Relaxed crystal structures

Cs2Ni(NO3)4 (P-1), relaxed in r2SCAN+U:
{"group": "P-1", "cell": {"a": 6.258, "b": 7.763, "c": 13.319, "alpha": 88.5, "beta": 78.67, "gamma": 72.31}, "sites": [["Cs", "2i", 0.1595, 0.2207, 0.0967], ["Cs", "2i", 0.3507, 0.2971, 0.4208], ["Ni", "2i", 0.4393, 0.7642, 0.2357], ["N", "2i", 0.0055, 0.8731, 0.3769], ["N", "2i", 0.2418, 0.4665, 0.7051], ["N", "2i", 0.3067, 0.6524, 0.0935], ["N", "2i", 0.3153, 0.9614, 0.8101], ["O", "2i", 0.0709, 0.7129, 0.401], ["O", "2i", 0.0944, 0.5857, 0.6748], ["O", "2i", 0.129, 0.9299, 0.3026], ["O", "2i", 0.1752, 0.0187, 0.5781], ["O", "2i", 0.1809, 0.0673, 0.878], ["O", "2i", 0.2292, 0.4246, 0.7981], ["O", "2i", 0.2451, 0.5997, 0.0221], ["O", "2i", 0.3084, 0.8066, 0.7962], ["O", "2i", 0.3051, 0.5751, 0.1784], ["O", "2i", 0.3804, 0.7902, 0.0872], ["O", "2i", 0.4254, 0.3754, 0.6442], ["O", "2i", 0.4756, 0.0091, 0.7504]]}

NiTiO3 (R-3), relaxed in r2SCAN+U:
{"group": "R-3", "cell": {"a": 5.084, "c": 13.819}, "sites": [["Ti", "3a", 0, 0, 0], ["Ti", "3b", 0, 0, 0.5], ["Ni", "6c", 0, 0, 0.3066], ["O", "18f", 0.3666, 0.9877, 0.2551]]}

Bi2NiMnO6 (R3), relaxed in r2SCAN+U:
{"group": "R3", "cell": {"a": 5.507, "c": 13.533}, "sites": [["Ni", "3a", 0, 0, 0], ["Mn", "3a", 0, 0, 0.4951], ["Bi", "3a", 0, 0, 0.2741], ["Bi", "3a", 0, 0, 0.7754], ["O", "9b", 0.1132, 0.3621, 0.0718], ["O", "9b", 0.664, 0.8948, 0.5675]]}

NiFe2TiO6 (R3), relaxed in r2SCAN+U:
{"group": "R3", "cell": {"a": 5.05, "c": 13.778}, "sites": [["Ni", "3a", 0, 0, 0], ["Ti", "3a", 0, 0, 0.5028], ["Fe", "3a", 0, 0, 0.2973], ["Fe", "3a", 0, 0, 0.7916], ["O", "9b", 0.0325, 0.3726, 0.0669], ["O", "9b", 0.6524, 0.9767, 0.5638]]}

NiMnSc2O6 (R3), relaxed in r2SCAN+U:
{"group": "R3", "cell": {"a": 5.15, "c": 13.696}, "sites": [["Ni", "3a", 0, 0, 0], ["Mn", "3a", 0, 0, 0.4921], ["Sc", "3a", 0, 0, 0.2854], ["Sc", "3a", 0, 0, 0.7903], ["O", "9b", 0.0532, 0.3714, 0.0682], ["O", "9b", 0.6642, 0.9597, 0.5624]]}

NiMnIn2O6 (R3), relaxed in r2SCAN+U:
{"group": "R3", "cell": {"a": 5.245, "c": 13.738}, "sites": [["Ni", "3a", 0, 0, 0], ["Mn", "3a", 0, 0, 0.4941], ["In", "3a", 0, 0, 0.2818], ["In", "3a", 0, 0, 0.7857], ["O", "9b", 0.0626, 0.3648, 0.0715], ["O", "9b", 0.6661, 0.9502, 0.5663]]}

NiMnPo2O6 (R3), relaxed in r2SCAN+U:
{"group": "R3", "cell": {"a": 5.665, "c": 14.279}, "sites": [["Ni", "3a", 0, 0, 0], ["Mn", "3a", 0, 0, 0.5135], ["Po", "3a", 0, 0, 0.2996], ["Po", "3a", 0, 0, 0.7951], ["O", "9b", 0.0739, 0.361, 0.0635], ["O", "9b", 0.6245, 0.921, 0.5649]]}

Bi2NiFeO6 (R3), relaxed in r2SCAN+U:
{"group": "R3", "cell": {"a": 5.518, "c": 28.132}, "sites": [["Ni", "3a", 0, 0, 0], ["Ni", "3a", 0, 0, 0.7499], ["Fe", "3a", 0, 0, 0.2526], ["Fe", "3a", 0, 0, 0.5048], ["Bi", "3a", 0, 0, 0.1414], ["Bi", "3a", 0, 0, 0.3979], ["Bi", "3a", 0, 0, 0.6408], ["Bi", "3a", 0, 0, 0.8921], ["O", "9b", 0.9622, 0.6481, 0.0357], ["O", "9b", 0.3531, 0.087, 0.2844], ["O", "9b", 0.8959, 0.6495, 0.5364], ["O", "9b", 0.3557, 0.0954, 0.7854]]}

Bi7Ni2Fe3O18 (P3), relaxed in r2SCAN+U:
{"group": "P3", "cell": {"a": 5.647, "c": 14.052}, "sites": [["Bi", "1a", 0, 0, 0.992], ["Ni", "1b", "1/3", "2/3", 0.1672], ["Fe", "1c", "2/3", "1/3", 0.3375], ["Fe", "1a", 0, 0, 0.4988], ["Fe", "1b", "1/3", "2/3", 0.6618], ["Ni", "1c", "2/3", "1/3", 0.8211], ["Bi", "1a", 0, 0, 0.2816], ["Bi", "1a", 0, 0, 0.7617], ["Bi", "1c", "2/3", "1/3", 0.6097], ["Bi", "1c", "2/3", "1/3", 0.1271], ["Bi", "1b", "1/3", "2/3", 0.935], ["Bi", "1b", "1/3", "2/3", 0.4443], ["O", "3d", 0.112, 0.3632, 0.0607], ["O", "3d", 0.9777, 0.5637, 0.235], ["O", "3d", 0.7722, 0.6862, 0.3997], ["O", "3d", 0.6483, 0.8939, 0.5629], ["O", "3d", 0.4304, 0.0165, 0.7256], ["O", "3d", 0.3072, 0.24, 0.8885]]}

Bi2NiTiO6 (P21/c), relaxed in r2SCAN+U:
{"group": "P2_1/n", "cell": {"a": 5.426, "b": 5.673, "c": 7.793, "beta": 90.54}, "sites": [["Ni", "2b", 0.5, 0, 0], ["Ti", "2c", 0, 0.5, 0], ["Bi", "4e", 0.9913, 0.0499, 0.2509], ["O", "4e", 0.0984, 0.4706, 0.2442], ["O", "4e", 0.7012, 0.3114, 0.0449], ["O", "4e", 0.184, 0.2073, 0.9516]]}
